Relaxed structures: R-3m Bi(01-12) on P6222 CrSi2(10-10)

4 cells of Bi(01-12) on 3 of CrSi2(10-10), with [2-1-10] along [1-210]; the film is strained by −1.2% and −3.6% in the plane and +1.1% along its normal. The learned potential PET-MAD placed the film on the substrate, for up to three pairs of terminations. DFT then relaxed up to 6 Å on each side of the interface, with the rest of the substrate held and the rest of the film rigid, and the same atoms of each slab alone.

The interface (Bi32Cr54Si108), relaxed in r2SCAN+rVV10:
194
Lattice="4.3608 0 0 0 18.9303 0 0 0 48" pbc="T T F"
Cr 1.11 0.028 6.865
Cr 1.11 6.338 6.865
Cr 1.11 12.648 6.865
Si 2.146 2.088 7.273
Si 2.146 8.398 7.273
Si 2.146 14.708 7.273
Si 3.314 0.008 7.812
Si 0.892 4.188 7.772
Si 3.314 6.318 7.812
Si 0.892 10.498 7.772
Si 3.314 12.628 7.812
Si 0.892 16.808 7.772
Cr 4.338 2.137 8.627
Cr 4.338 8.447 8.627
Cr 4.338 14.758 8.627
Si 3.241 4.228 9.245
Si 1.125 6.266 9.17
Si 3.241 10.538 9.245
Si 1.125 12.576 9.17
Si 3.241 16.848 9.245
Si 1.125 18.887 9.17
Si 2.171 2.101 9.785
Si 2.171 8.411 9.785
Si 2.171 14.722 9.785
Cr 3.277 -0.002 10.501
Cr 1.088 4.21 10.519
Cr 3.277 6.309 10.501
Cr 1.088 10.52 10.519
Cr 3.277 12.619 10.501
Cr 1.088 16.83 10.519
Si 4.356 2.105 11.096
Si 4.356 8.415 11.096
Si 4.356 14.725 11.096
Si 1.084 0.006 11.719
Si 3.279 4.206 11.742
Si 1.084 6.316 11.719
Si 3.279 10.516 11.742
Si 1.084 12.626 11.719
Si 3.279 16.826 11.742
Cr 2.18 2.103 12.37
Cr 2.18 8.414 12.37
Cr 2.18 14.724 12.37
Si 3.274 0 12.997
Si 1.087 4.207 12.997
Si 3.274 6.31 12.997
Si 1.087 10.517 12.997
Si 3.274 12.62 12.997
Si 1.087 16.827 12.997
Si 0 2.103 13.625
Si 0 8.414 13.625
Si 0 14.724 13.625
Cr 1.09 0 14.258
Cr 3.271 4.207 14.258
Cr 1.09 6.31 14.258
Cr 3.271 10.517 14.258
Cr 1.09 12.62 14.258
Cr 3.271 16.827 14.258
Si 2.18 2.103 14.891
Si 2.18 8.414 14.891
Si 2.18 14.724 14.891
Si 3.267 0 15.519
Si 1.093 4.207 15.519
Si 3.267 6.31 15.519
Si 1.093 10.517 15.519
Si 3.267 12.62 15.519
Si 1.093 16.827 15.519
Cr 0 2.103 16.146
Cr 0 8.414 16.146
Cr 0 14.724 16.146
Si 1.093 0 16.774
Si 3.267 4.207 16.774
Si 1.093 6.31 16.774
Si 3.267 10.517 16.774
Si 1.093 12.62 16.774
Si 3.267 16.827 16.774
Si 2.18 2.103 17.401
Si 2.18 8.414 17.401
Si 2.18 14.724 17.401
Cr 3.271 0 18.034
Cr 1.09 4.207 18.034
Cr 3.271 6.31 18.034
Cr 1.09 10.517 18.034
Cr 3.271 12.62 18.034
Cr 1.09 16.827 18.034
Si 0 2.103 18.668
Si 0 8.414 18.668
Si 0 14.724 18.668
Si 1.087 0 19.295
Si 3.274 4.207 19.295
Si 1.087 6.31 19.295
Si 3.274 10.517 19.295
Si 1.087 12.62 19.295
Si 3.274 16.827 19.295
Cr 2.18 2.103 19.923
Cr 2.18 8.414 19.923
Cr 2.18 14.724 19.923
Si 3.274 0 20.55
Si 1.087 4.207 20.55
Si 3.274 6.31 20.55
Si 1.087 10.517 20.55
Si 3.274 12.62 20.55
Si 1.087 16.827 20.55
Si 0 2.103 21.178
Si 0 8.414 21.178
Si 0 14.724 21.178
Cr 1.09 0 21.811
Cr 3.271 4.207 21.811
Cr 1.09 6.31 21.811
Cr 3.271 10.517 21.811
Cr 1.09 12.62 21.811
Cr 3.271 16.827 21.811
Si 2.18 2.103 22.444
Si 2.18 8.414 22.444
Si 2.18 14.724 22.444
Si 3.267 0 23.072
Si 1.093 4.207 23.072
Si 3.267 6.31 23.072
Si 1.093 10.517 23.072
Si 3.267 12.62 23.072
Si 1.093 16.827 23.072
Cr 0.001 2.107 23.691
Cr 0.006 8.417 23.698
Cr 4.356 14.731 23.689
Si 3.27 4.204 24.332
Si 1.096 6.312 24.339
Si 3.27 10.5 24.326
Si 1.092 12.623 24.309
Si 3.263 16.824 24.335
Si 1.089 18.928 24.336
Si 2.18 2.096 24.96
Si 2.189 8.4 24.982
Si 2.163 14.727 24.962
Cr 3.272 12.613 25.549
Cr 1.099 4.21 25.586
Cr 3.281 6.301 25.581
Cr 1.103 10.515 25.589
Cr 1.08 16.832 25.596
Cr 3.265 18.911 25.57
Si 4.359 2.103 26.208
Si 4.34 14.724 26.213
Si 0.009 8.4 26.28
Si 1.055 12.606 26.79
Si 3.289 4.207 26.871
Si 1.078 6.293 26.861
Si 3.299 10.523 26.863
Si 3.262 16.811 26.886
Si 1.042 18.924 26.864
Cr 2.154 2.071 27.409
Cr 2.181 8.38 27.449
Cr 2.121 14.692 27.414
Si 3.17 12.638 28.096
Si 1.115 4.194 28.237
Si 3.21 6.253 28.238
Si 1.138 10.458 28.209
Si 3.212 18.881 28.165
Si 1.085 16.847 28.275
Si 4.265 2.092 28.679
Si 4.281 14.774 28.714
Si 4.293 8.472 28.833
Cr 3.304 10.655 29.248
Cr 3.273 4.146 29.265
Cr 3.229 16.829 29.31
Bi 1.123 12.046 30.713
Bi 3.39 0.283 31.099
Bi 1.202 2.978 31.084
Bi 3.39 14.646 31.314
Bi 1.078 7.506 31.369
Bi 1.143 16.963 31.389
Bi 3.31 5.28 31.665
Bi 3.262 9.648 31.735
Bi 1.262 12.433 33.923
Bi 1.236 2.938 34.446
Bi 1.203 7.683 34.641
Bi 3.42 0.849 34.692
Bi 1.271 17.097 34.741
Bi 3.457 10.481 34.788
Bi 3.462 15 34.906
Bi 3.405 5.602 34.961
Bi 1.273 3.357 37.909
Bi 1.273 8.089 37.909
Bi 1.273 12.822 37.909
Bi 1.273 17.554 37.909
Bi 3.453 0.73 38.079
Bi 3.453 5.463 38.079
Bi 3.453 10.195 38.079
Bi 3.453 14.928 38.079
Bi 1.267 3.135 40.962
Bi 1.267 7.868 40.962
Bi 1.267 12.6 40.962
Bi 1.267 17.333 40.962
Bi 3.449 1.083 41.24
Bi 3.449 5.816 41.24
Bi 3.449 10.548 41.24
Bi 3.449 15.281 41.24

The strained slab of R-3m Bi(01-12) alone (Bi32), relaxed in r2SCAN+rVV10:
32
Lattice="4.3608 0 0 0 18.9303 0 0 0 23.04" pbc="T T F"
Bi 1.29 3.376 6.558
Bi 1.29 8.108 6.558
Bi 1.29 12.841 6.559
Bi 1.29 17.573 6.558
Bi 3.47 0.715 6.929
Bi 3.47 5.448 6.929
Bi 3.47 10.18 6.929
Bi 3.47 14.913 6.929
Bi 1.292 3.107 9.643
Bi 1.292 7.84 9.643
Bi 1.292 12.572 9.643
Bi 1.292 17.305 9.643
Bi 3.472 0.998 9.985
Bi 3.472 5.73 9.986
Bi 3.472 10.463 9.986
Bi 3.472 15.195 9.986
Bi 1.29 3.344 13.162
Bi 1.29 8.077 13.162
Bi 1.29 12.809 13.162
Bi 1.29 17.542 13.162
Bi 3.47 0.718 13.331
Bi 3.47 5.45 13.331
Bi 3.47 10.183 13.331
Bi 3.47 14.915 13.331
Bi 1.284 3.122 16.215
Bi 1.284 7.855 16.215
Bi 1.284 12.588 16.215
Bi 1.284 17.32 16.215
Bi 3.466 1.071 16.492
Bi 3.466 5.803 16.492
Bi 3.466 10.536 16.492
Bi 3.466 15.268 16.492
